Relaxed structures: P63/mmc Cr2AlC(0001) on R-3m YOF(0001)

7 cells of Cr2AlC(0001) on 4 of YOF(0001), with [41-50] along [1-210]; the film is strained by +1.3% and +1.3% in the plane and −1.1% along its normal. The learned potential PET-MAD placed the film on the substrate, for up to three pairs of terminations. DFT then relaxed up to 6 Å on each side of the interface, with the rest of the substrate held and the rest of the film rigid, and the same atoms of each slab alone.

The interface (14 Al, 14 C, 28 Cr, 24 F, 24 O and 24 Y atoms), relaxed in r2SCAN+rVV10:
128
Lattice="7.5721 0 0 -3.786 6.5576 0 0 0 44.8" pbc="T T F"
F 1.896 1.097 7.296
F 5.682 1.097 7.296
F 0.003 4.375 7.296
F 3.789 4.375 7.296
Y 0 2.186 8.358
Y 3.786 2.186 8.358
Y -1.893 5.464 8.358
Y 1.893 5.464 8.358
O 0.001 0 8.929
O 3.788 0 8.929
O -1.891 3.279 8.929
O 1.895 3.279 8.929
O 0 2.186 10.614
O 3.787 2.186 10.614
O -1.893 5.465 10.614
O 1.894 5.465 10.614
Y -0.001 0.001 11.177
Y 3.785 0.001 11.177
Y -1.894 3.279 11.177
Y 1.892 3.279 11.177
F 1.893 1.093 12.236
F 5.679 1.093 12.236
F 0 4.372 12.236
F 3.786 4.372 12.236
F 0 0 13.592
F 3.786 0 13.592
F -1.893 3.279 13.592
F 1.893 3.279 13.592
Y 1.893 1.093 14.639
Y 5.679 1.093 14.639
Y 0 4.372 14.639
Y 3.786 4.372 14.639
O 0 2.186 15.194
O 3.786 2.186 15.194
O -1.893 5.465 15.194
O 1.893 5.465 15.194
O 1.893 1.093 16.911
O 5.679 1.093 16.911
O 0 4.372 16.911
O 3.786 4.372 16.911
Y 0 2.186 17.467
Y 3.786 2.186 17.467
Y -1.893 5.465 17.467
Y 1.893 5.465 17.467
F 0 0 18.513
F 3.786 0 18.513
F -1.893 3.279 18.513
F 1.893 3.279 18.513
F -0.013 2.208 19.875
F 3.815 2.186 19.875
F -1.904 5.439 19.875
F 1.895 5.463 19.884
Y 3.816 0.031 20.911
Y 1.853 3.283 20.913
Y 3.805 6.515 20.912
Y -1.89 3.277 20.968
O 1.896 1.09 21.402
O 5.743 1.101 21.51
O 3.767 4.312 21.511
O -0.036 4.417 21.511
O 3.813 0.121 23.165
O 1.779 3.231 23.168
O -3.686 6.476 23.167
O -1.889 3.275 23.362
Y 1.899 1.089 23.654
Y 5.792 1.034 23.813
Y 3.687 4.301 23.815
Y -0.003 4.492 23.814
F 1.896 5.461 24.461
F 0.279 1.571 25.22
F 3.149 2.252 25.21
F -1.489 5.984 25.21
Al 5.187 0.53 27.093
Al 0.201 1.406 27.082
Al 3.053 2.395 27.079
Al -1.872 3.266 27.096
Al 0.748 4.193 27.094
Al 3.58 5.076 27.091
Al -1.302 5.99 27.077
Cr 1.914 1.079 29.008
Cr 6.78 0.127 29.093
Cr 4.607 2.036 29.119
Cr -0.262 2.934 29.119
Cr 2.441 3.898 29.092
Cr -2.391 4.826 29.117
Cr 0.305 5.77 29.093
C 3.528 0.775 30.131
C 1.37 2.629 30.131
C -2.944 6.39 30.13
C 6.238 1.696 30.165
C 4.071 3.583 30.164
C -0.783 4.516 30.164
C 1.913 5.451 30.158
Cr 5.156 0.457 31.203
Cr 0.305 1.378 31.191
Cr 2.976 2.324 31.192
Cr -1.873 3.266 31.216
Cr 0.831 4.2 31.203
Cr 3.538 5.14 31.203
Cr -1.328 6.094 31.191
Al 6.782 0.141 33.268
Al 1.914 1.078 33.268
Al 4.619 2.015 33.268
Al -0.249 2.952 33.268
Al 2.455 3.888 33.268
Al -2.413 4.825 33.268
Al 0.292 5.762 33.268
Cr 5.157 0.457 35.354
Cr 0.29 1.394 35.354
Cr 2.994 2.33 35.354
Cr -1.874 3.267 35.354
Cr 0.83 4.204 35.354
Cr 3.535 5.141 35.354
Cr -1.333 6.078 35.354
C 3.534 0.766 36.436
C 6.238 1.703 36.436
C 1.371 2.64 36.436
C 4.075 3.577 36.436
C -0.793 4.514 36.436
C 1.911 5.45 36.436
C -2.956 6.387 36.436
Cr 6.781 0.141 37.419
Cr 1.913 1.078 37.419
Cr 4.617 2.015 37.419
Cr -0.25 2.952 37.419
Cr 2.454 3.888 37.419
Cr -2.414 4.825 37.419
Cr 0.29 5.762 37.419

The strained slab of P63/mmc Cr2AlC(0001) alone (14 Al, 14 C and 28 Cr atoms), relaxed in r2SCAN+rVV10:
56
Lattice="7.5721 0 0 -3.786 6.5576 0 0 0 24" pbc="T T F"
Al 5.172 0.444 6.868
Al 0.304 1.374 6.87
Al 3.008 2.308 6.869
Al -1.861 3.255 6.868
Al 0.842 4.187 6.867
Al 3.544 5.124 6.869
Al -1.317 6.06 6.867
Cr 6.794 0.129 8.926
Cr 1.927 1.065 8.926
Cr 4.631 2.003 8.925
Cr -0.237 2.939 8.924
Cr 2.467 3.875 8.923
Cr -2.401 4.814 8.924
Cr 0.304 5.75 8.924
C 3.549 0.754 9.982
C 6.253 1.69 9.982
C 1.385 2.627 9.98
C 4.089 3.564 9.981
C -0.778 4.501 9.98
C 1.926 5.437 9.981
C -2.942 6.374 9.982
Cr 5.17 0.442 11.033
Cr 0.302 1.379 11.033
Cr 3.006 2.316 11.032
Cr -1.861 3.253 11.032
Cr 0.843 4.189 11.031
Cr 3.547 5.125 11.032
Cr -1.32 6.062 11.033
Al 6.794 0.128 13.101
Al 1.926 1.065 13.101
Al 4.63 2.002 13.101
Al -0.237 2.938 13.101
Al 2.467 3.875 13.101
Al -2.401 4.812 13.101
Al 0.304 5.749 13.101
Cr 5.169 0.444 15.188
Cr 0.302 1.381 15.188
Cr 3.006 2.317 15.188
Cr -1.862 3.254 15.188
Cr 0.842 4.191 15.188
Cr 3.547 5.128 15.188
Cr -1.321 6.064 15.188
C 3.546 0.753 16.269
C 6.25 1.69 16.269
C 1.382 2.627 16.269
C 4.087 3.564 16.269
C -0.781 4.501 16.269
C 1.923 5.437 16.269
C -2.944 6.374 16.269
Cr 6.793 0.128 17.253
Cr 1.925 1.065 17.253
Cr 4.629 2.002 17.253
Cr -0.238 2.938 17.253
Cr 2.466 3.875 17.253
Cr -2.402 4.812 17.253
Cr 0.302 5.749 17.253

The strained slab of P63/mmc Cr2AlC(0001) alone (14 Al, 14 C and 28 Cr atoms), relaxed in r2SCAN+rVV10:
56
Lattice="7.5721 0 0 -3.786 6.5576 0 0 0 24" pbc="T T F"
Cr 5.141 0.483 6.779
Cr 0.274 1.42 6.779
Cr 2.978 2.357 6.779
Cr -1.89 3.294 6.778
Cr 0.815 4.231 6.779
Cr 3.518 5.168 6.779
Cr -1.349 6.104 6.779
C 3.519 0.796 7.769
C 6.223 1.733 7.769
C 1.356 2.67 7.769
C 4.06 3.607 7.768
C -0.808 4.543 7.769
C 1.896 5.48 7.769
C -2.971 6.417 7.769
Cr 6.765 0.172 8.846
Cr 1.898 1.108 8.846
Cr 4.602 2.045 8.845
Cr -0.266 2.982 8.846
Cr 2.439 3.919 8.846
Cr -2.429 4.856 8.846
Cr 0.275 5.792 8.846
Al 5.141 0.482 10.918
Al 0.273 1.419 10.918
Al 2.978 2.356 10.918
Al -1.89 3.293 10.918
Al 0.814 4.23 10.918
Al 3.518 5.166 10.918
Al -1.349 6.103 10.918
Cr 6.766 0.168 12.986
Cr 1.898 1.105 12.986
Cr 4.602 2.042 12.986
Cr -0.266 2.978 12.986
Cr 2.439 3.915 12.986
Cr -2.429 4.852 12.986
Cr 0.275 5.789 12.986
C 3.519 0.792 14.053
C 6.223 1.729 14.053
C 1.355 2.666 14.053
C 4.06 3.602 14.053
C -0.808 4.539 14.053
C 1.896 5.476 14.053
C -2.972 6.413 14.053
Cr 5.142 0.48 15.095
Cr 0.275 1.417 15.095
Cr 2.979 2.353 15.095
Cr -1.889 3.29 15.095
Cr 0.815 4.227 15.095
Cr 3.52 5.164 15.095
Cr -1.348 6.101 15.095
Al 6.765 0.171 17.253
Al 1.897 1.108 17.253
Al 4.602 2.045 17.253
Al -0.266 2.982 17.253
Al 2.438 3.919 17.253
Al -2.43 4.855 17.253
Al 0.275 5.792 17.253
